Relaxed structures from a DFT study of Hf(OiPr)4 adsorbed on amorphous SiO2 with 2.1 OSiMe3 and 2.1 OH per nm²

They can include metastable forms and reference structures, such as a clean host or a free molecule. Learned potentials proposed many of the starting structures, and made any amorphous part.

A slab (C9H36O60Si32), relaxed in r2SCAN+rVV10 with the first 34 atoms held:
137
Lattice="12.0481 0 0 -0.1842 12.0409 0 0 0 31" pbc="T T F"
H 6.495 8.504 5
H 1.397 2.37 5.221
H 5.891 4.253 5.189
H 11.44 11.547 5.236
O 0.269 11.591 5.618
O 0.771 2.226 5.933
O 8.161 3.645 6.092
H 10.633 4.226 6.212
Si 6.606 3.958 6.436
Si 6.571 8.685 6.449
Si 0.771 0.764 6.654
O 7.192 10.182 6.744
H 2.94 4.14 6.884
Si 9.444 3.98 7.027
O 5.941 2.668 7.147
O 7.549 7.546 7.092
O 5.076 8.57 7.086
O 2.237 0.405 7.21
O 6.488 5.182 7.481
O 9.145 0.083 7.704
O 11.695 0.874 7.784
O 9.067 5.368 7.81
O 3.884 10.753 7.875
O 9.703 2.679 7.951
Si 7.654 6.183 7.968
Si 7.948 10.878 8
Si 3.326 0.06 8.346
Si 10.2 1.178 8.301
Si 4.285 9.267 8.312
O 8.806 9.659 8.647
O 2.967 8.441 8.835
O 6.863 11.426 9.101
O 5.329 9.28 9.562
O 2.308 11.819 9.685
Si 3.014 4.296 8.331
O 3.015 5.892 8.454
O 4.473 1.163 8.661
Si 5.366 2.514 8.669
O 4.385 3.746 8.989
O 1.806 3.598 9.161
O 7.319 6.435 9.529
Si 2.852 7.017 9.57
O 6.531 2.616 9.811
O 10.332 1.089 9.907
Si 9.205 9.471 10.209
O 1.409 6.782 10.274
O 10.688 10.013 10.47
O 11.734 3.25 10.557
O 4.141 7.021 10.569
Si 1.302 3.312 10.677
O 9.009 7.963 10.719
Si 7.103 11.475 10.7
O 9.041 3.161 10.796
Si 10.455 2.346 10.935
Si 4.964 8.393 10.907
Si 7.603 2.431 11.018
Si 7.663 7.081 10.965
Si 2.013 0.291 11.14
O 7.927 0.85 11.086
O 8.187 10.359 11.102
O 1.977 1.924 11.222
O 0.323 11.827 11.364
O 6.411 7.996 11.496
O 1.683 4.577 11.65
Si 1.157 6.123 11.742
O 5.848 11.252 11.694
O 3.954 9.241 11.84
Si 11.416 10.608 11.784
O 7.951 6.02 12.132
O 11.689 6.165 12.32
O 0.249 9.366 12.323
O 2.759 11.617 12.268
O 10.727 1.821 12.431
O 7.113 2.771 12.53
O 1.94 7.181 12.714
O 10.325 11.238 12.832
Si 3.359 10.261 12.945
Si 1.145 8.473 13.34
H 7.983 10.267 13.345
Si 5.954 11.207 13.338
Si 10.304 0.693 13.503
Si 8.26 6.319 13.719
Si 7.351 1.828 13.85
O 9.701 7.079 13.794
O 7.148 10.219 13.829
O 6.234 0.67 13.877
O 8.763 1.028 13.89
Si 11.223 6.566 13.852
O 2.272 9.495 13.877
O 4.572 10.643 13.93
H 7.026 8.171 14.158
O 7.116 7.237 14.393
O 0.093 7.83 14.384
O 8.468 4.956 14.524
H 7.792 4.289 14.714
O 11.21 0.766 14.82
O 11.474 5.321 14.815
H 4.024 2.301 15.07
O 7.118 2.746 15.15
H 10.577 9.678 15.212
H 5.281 5.154 15.637
H 1.367 10.976 15.631
H 0.652 2.728 15.71
H 9.148 10.527 15.813
H 1.921 3.942 15.889
H 4.601 0.919 15.999
C 4.452 1.999 16.029
C 10.203 10.318 16.013
Si 11.183 11.89 16.208
C 0.996 3.56 16.328
Si 6.02 2.92 16.414
Si 11.766 4.908 16.392
C 0.947 11.568 16.446
H 1.688 0.466 16.498
H 9.732 3.523 16.585
C 5.704 4.744 16.557
H 3.709 2.217 16.802
H 6.617 5.303 16.769
H 1.314 6.749 16.869
H 10.245 9.737 16.939
H 9.441 5.165 17.149
C 10.166 4.348 17.154
H 1.234 3.173 17.323
C 0.378 6.394 17.305
H 11.716 7.224 17.279
H 4.994 4.944 17.364
H 1.127 11.021 17.375
H 9.64 1.11 17.454
C 10.679 0.826 17.633
H 7.056 1.173 17.824
H 11.249 1.739 17.809
C 6.833 2.237 17.939
H 7.766 2.759 18.158
H 10.308 4.02 18.187
H 0.566 6.147 18.353
H 10.708 0.229 18.548
H 6.177 2.344 18.806

The free adsorbate (C12H28HfO4), relaxed in r2SCAN+rVV10:
45
C12H28HfO4
Hf -0.193 -0.129 -0.132
C -2.674 -1.613 -2.954
C -1.238 -2.002 -2.642
C -0.289 -1.65 -3.776
O -0.821 -1.365 -1.461
H -3.032 -2.129 -3.847
H -2.739 -0.536 -3.125
H -3.327 -1.869 -2.119
H -1.194 -3.086 -2.467
H -0.323 -0.575 -3.969
H -0.564 -2.175 -4.694
H 0.735 -1.92 -3.514
C -2.004 3.131 1.317
C -1.639 2.842 -0.13
C -0.602 3.818 -0.662
O -1.159 1.528 -0.246
H -2.731 2.404 1.679
H -2.43 4.131 1.418
H -1.112 3.069 1.946
H -2.547 2.92 -0.746
H -0.35 3.581 -1.697
H 0.31 3.755 -0.064
H -0.974 4.843 -0.62
C 3.202 2.031 -0.151
C 3.032 0.522 -0.217
C 3.54 -0.166 1.04
O 1.677 0.21 -0.415
H 2.664 2.428 0.713
H 2.802 2.499 -1.051
H 4.256 2.301 -0.056
H 3.591 0.141 -1.083
H 2.985 0.192 1.91
H 3.401 -1.245 0.965
H 4.601 0.038 1.196
C 0.56 -2.063 3.445
C -0.705 -1.82 2.639
C -1.259 -3.107 2.048
O -0.439 -0.897 1.613
H 0.943 -1.124 3.846
H 1.329 -2.505 2.807
H 0.365 -2.743 4.276
H -1.465 -1.376 3.298
H -2.157 -2.903 1.462
H -1.512 -3.82 2.835
H -0.517 -3.564 1.39

A slab (C9H36O60Si32), relaxed in r2SCAN+rVV10 with the first 34 atoms held:
137
Lattice="12.0481 0 0 -0.1842 12.0409 0 0 0 31" pbc="T T F"
H 6.495 8.504 5
H 1.397 2.37 5.221
H 5.891 4.253 5.189
H 11.44 11.547 5.236
O 0.269 11.591 5.618
O 0.771 2.226 5.933
O 8.161 3.645 6.092
H 10.633 4.226 6.212
Si 6.606 3.958 6.436
Si 6.571 8.685 6.449
Si 0.771 0.764 6.654
O 7.192 10.182 6.744
H 2.94 4.14 6.884
Si 9.444 3.98 7.027
O 5.941 2.668 7.147
O 7.549 7.546 7.092
O 5.076 8.57 7.086
O 2.237 0.405 7.21
O 6.488 5.182 7.481
O 9.145 0.083 7.704
O 11.695 0.874 7.784
O 9.067 5.368 7.81
O 3.884 10.753 7.875
O 9.703 2.679 7.951
Si 7.654 6.183 7.968
Si 7.948 10.878 8
Si 3.326 0.06 8.346
Si 10.2 1.178 8.301
Si 4.285 9.267 8.312
O 8.806 9.659 8.647
O 2.967 8.441 8.835
O 6.863 11.426 9.101
O 5.329 9.28 9.562
O 2.308 11.819 9.685
Si 3.014 4.292 8.327
O 3.012 5.89 8.442
O 4.47 1.165 8.661
Si 5.362 2.517 8.662
O 4.383 3.748 8.989
O 1.809 3.584 9.151
O 7.334 6.411 9.543
Si 2.84 7.013 9.557
O 6.544 2.634 9.777
O 10.332 1.084 9.907
O 1.389 6.77 10.243
Si 9.2 9.479 10.217
O 11.741 3.248 10.548
O 10.686 10.001 10.508
O 4.122 7.017 10.566
Si 1.307 3.301 10.668
O 9.002 7.965 10.722
Si 7.1 11.48 10.712
O 9.055 3.172 10.766
Si 10.46 2.346 10.93
Si 4.95 8.39 10.896
Si 7.609 2.456 10.983
Si 7.66 7.086 10.97
Si 2.006 0.278 11.141
O 7.903 0.873 11.088
O 8.182 10.365 11.091
O 1.971 1.913 11.222
O 0.324 11.803 11.37
O 6.389 7.976 11.482
O 1.698 4.571 11.631
Si 1.157 6.113 11.715
O 5.851 11.254 11.716
O 3.963 9.235 11.849
Si 11.392 10.616 11.827
O 7.94 6.074 12.2
O 11.695 6.129 12.315
O 2.748 11.602 12.271
O 10.721 1.842 12.432
O 0.192 9.37 12.424
O 7.108 2.873 12.471
O 1.94 7.184 12.668
Si 3.369 10.259 12.949
O 10.323 11.287 12.859
Si 1.148 8.448 13.356
Si 5.955 11.305 13.366
Si 10.246 0.733 13.512
O 6.148 0.81 13.814
Si 7.306 1.928 13.792
Si 8.21 6.524 13.751
O 8.717 1.145 13.857
Si 11.27 6.477 13.868
O 9.748 6.983 13.885
O 2.299 9.455 13.876
H 7.401 9.627 13.911
O 4.573 10.678 13.929
O 7.247 10.589 13.976
O 7.388 7.893 14.147
O 0.159 7.717 14.414
H 6.471 7.744 14.392
H 7.558 4.483 14.718
O 11.489 5.181 14.775
O 7.777 5.426 14.822
O 11.096 0.846 14.868
H 1.512 11.619 14.909
O 7.081 2.883 15.076
H 10.76 9.706 15.057
H 4.038 2.882 15.32
H 4.364 1.186 15.674
H 1.088 2.915 15.893
C 1.215 11.757 15.949
C 10.524 10.259 15.965
H 9.441 10.421 15.975
C 4.449 2.2 16.068
Si 11.415 11.886 16.101
H 10.002 2.87 16.187
H 1.875 0.633 16.306
H 1.97 4.389 16.298
Si 11.583 4.762 16.38
Si 6.204 2.64 16.497
H 1.624 10.921 16.521
C 1.102 3.78 16.562
H 9.183 4.391 16.559
H 7.142 0.371 16.801
C 10.06 3.783 16.783
H 10.774 9.617 16.814
H 5.803 5.052 16.853
H 3.819 2.274 16.959
H 0.448 6.939 17.157
H 10.734 6.921 17.234
C 7.047 1.266 17.423
C 6.24 4.24 17.438
C 11.631 6.32 17.403
H 1.247 3.418 17.583
C 11.176 0.616 17.742
H 8.049 1.574 17.729
H 7.251 4.538 17.716
H 10.025 3.504 17.839
H 10.098 0.717 17.881
H 11.631 1.599 17.862
H 6.489 0.99 18.32
H 5.655 4.134 18.355
H 11.674 6.083 18.47
H 11.369 12.014 18.542
